Relaxed surfaces of Ag2MgSiTe4 (I-42m)

Miller indices refer to the conventional cell with roughly a = 6.4 Å, c = 12.6 Å. A slab's termination, or an adsorbate's site, needn't be the most stable one. Unless it was free, the lattice is the bulk crystal's, which may come from another functional.

A (001) slab with O added as an adsorbate (4 Ag, 2 Mg, 1 O, 2 Si and 8 Te atoms), relaxed in r2SCAN+rVV10 with the first 11 atoms held:
17
Lattice="6.2672 0 0 0 6.2672 0 0 0 26.9444" pbc="T T F"
Ag 0 3.134 7.282
Te 1.987 1.479 7.529
Te 4.28 4.788 7.529
Mg 0 0 9.026
Si 3.134 3.134 9.097
Te 4.672 1.784 10.601
Te 1.596 4.484 10.601
Ag 3.134 0 11.977
Ag 0 3.134 12.467
Te 1.538 1.35 13.843
Te 4.729 4.917 13.843
Si 0.061 6.181 15.313
Mg 3.393 2.927 15.453
O 0.71 4.866 16.009
Te 5.427 1.606 16.963
Ag 3.549 6.135 17.389
Te 1.848 4.204 17.521

A (001) slab with O added as an adsorbate (4 Ag, 2 Mg, 1 O, 2 Si and 8 Te atoms), relaxed in r2SCAN+rVV10 with the first 11 atoms held:
17
Lattice="6.2672 0 0 0 6.2672 0 0 0 26.9444" pbc="T T F"
Ag 0 3.134 7.282
Te 1.987 1.479 7.529
Te 4.28 4.788 7.529
Mg 0 0 9.026
Si 3.134 3.134 9.097
Te 4.672 1.784 10.601
Te 1.596 4.484 10.601
Ag 3.134 0 11.977
Ag 0 3.134 12.467
Te 1.538 1.35 13.843
Te 4.729 4.917 13.843
Si 0.073 6.177 15.336
Mg 3.088 3.161 15.421
O 4.339 2.686 16.722
Te 1.094 4.504 16.937
Ag 3.416 5.722 17.233
Te 5.383 1.214 17.333

A (001) slab with S added as an adsorbate (4 Ag, 2 Mg, 1 S, 2 Si and 8 Te atoms), relaxed in r2SCAN+rVV10 with the first 11 atoms held:
17
Lattice="6.2672 0 0 0 6.2672 0 0 0 26.9444" pbc="T T F"
Ag 0 3.134 7.282
Te 1.987 1.479 7.529
Te 4.28 4.788 7.529
Mg 0 0 9.026
Si 3.134 3.134 9.097
Te 4.672 1.784 10.601
Te 1.596 4.484 10.601
Ag 3.134 0 11.977
Ag 0 3.134 12.467
Te 1.538 1.35 13.843
Te 4.729 4.917 13.843
Si 0.059 6.129 15.298
Mg 3.146 3.174 15.639
Te 5.74 2.065 16.35
Te 1.298 4.809 17.002
Ag 2.713 0.644 17.521
S 3.934 2.577 17.97

A (001) slab (4 Ag, 2 Mg, 2 Si and 8 Te atoms), relaxed in r2SCAN+rVV10 with the first 11 atoms held:
16
Lattice="6.2672 0 0 0 6.2672 0 0 0 26.9444" pbc="T T F"
Ag 0 3.134 7.282
Te 1.987 1.479 7.529
Te 4.28 4.788 7.529
Mg 0 0 9.026
Si 3.134 3.134 9.097
Te 4.672 1.784 10.601
Te 1.596 4.484 10.601
Ag 3.134 0 11.977
Ag 0 3.134 12.467
Te 1.538 1.35 13.843
Te 4.729 4.917 13.843
Si 0.002 0.001 15.346
Mg 3.13 3.135 15.419
Te 5.114 1.648 16.918
Te 1.138 4.607 16.914
Ag 3.149 6.232 17.152

A (001) slab with H added as an adsorbate (4 Ag, 1 H, 2 Mg, 2 Si and 8 Te atoms, net moment 1 μB), relaxed in r2SCAN+rVV10 with the first 9 atoms held:
17
Lattice="6.2672 0 0 0 6.2672 0 0 0 26.9444" pbc="T T F"
Ag 0 3.134 7.282
Te 1.987 1.479 7.529
Te 4.28 4.788 7.529
Mg 0 0 9.026
Si 3.134 3.134 9.097
Te 4.672 1.784 10.601
Te 1.596 4.484 10.601
Ag 3.134 0 11.977
Ag 0 3.134 12.467
Te 1.742 1.543 13.682
Te 4.483 4.607 14.01
H 0.717 0.144 15.04
Mg 3.031 2.855 15.704
Si 5.903 5.644 15.797
Te 4.776 1.122 17.266
Te 0.847 3.993 17.306
Ag 2.74 5.773 17.413

A (001) slab with H added as an adsorbate (4 Ag, 1 H, 2 Mg, 2 Si and 8 Te atoms), relaxed in r2SCAN+rVV10 with the first 9 atoms held:
17
Lattice="6.2672 0 0 0 6.2672 0 0 0 26.9444" pbc="T T F"
Ag 0 3.134 7.282
Te 1.987 1.479 7.529
Te 4.28 4.788 7.529
Mg 0 0 9.026
Si 3.134 3.134 9.097
Te 4.672 1.784 10.601
Te 1.596 4.484 10.601
Ag 3.134 0 11.977
Ag 0 3.134 12.467
Te 1.578 1.408 13.843
Te 4.724 4.897 13.858
Si 6.256 0.084 15.289
Mg 3.03 3.182 15.571
Te 4.983 1.598 16.86
Te 1.134 4.879 16.994
Ag 3.985 5.4 17.218
H 3.716 3.759 17.452

A (001) slab with H added as an adsorbate (4 Ag, 1 H, 2 Mg, 2 Si and 8 Te atoms, net moment 1 μB), relaxed in r2SCAN+rVV10 with the first 9 atoms held:
17
Lattice="6.2672 0 0 0 6.2672 0 0 0 26.9444" pbc="T T F"
Ag 0 3.134 7.282
Te 1.987 1.479 7.529
Te 4.28 4.788 7.529
Mg 0 0 9.026
Si 3.134 3.134 9.097
Te 4.672 1.784 10.601
Te 1.596 4.484 10.601
Ag 3.134 0 11.977
Ag 0 3.134 12.467
Te 1.521 1.423 13.919
Te 4.705 4.853 13.87
Si 6.142 0.116 15.397
Mg 2.888 3.373 15.562
Ag 3.731 0.279 16.281
Te 1.356 5.172 17.029
Te 4.34 2.478 17.808
H 2.932 2.368 18.697
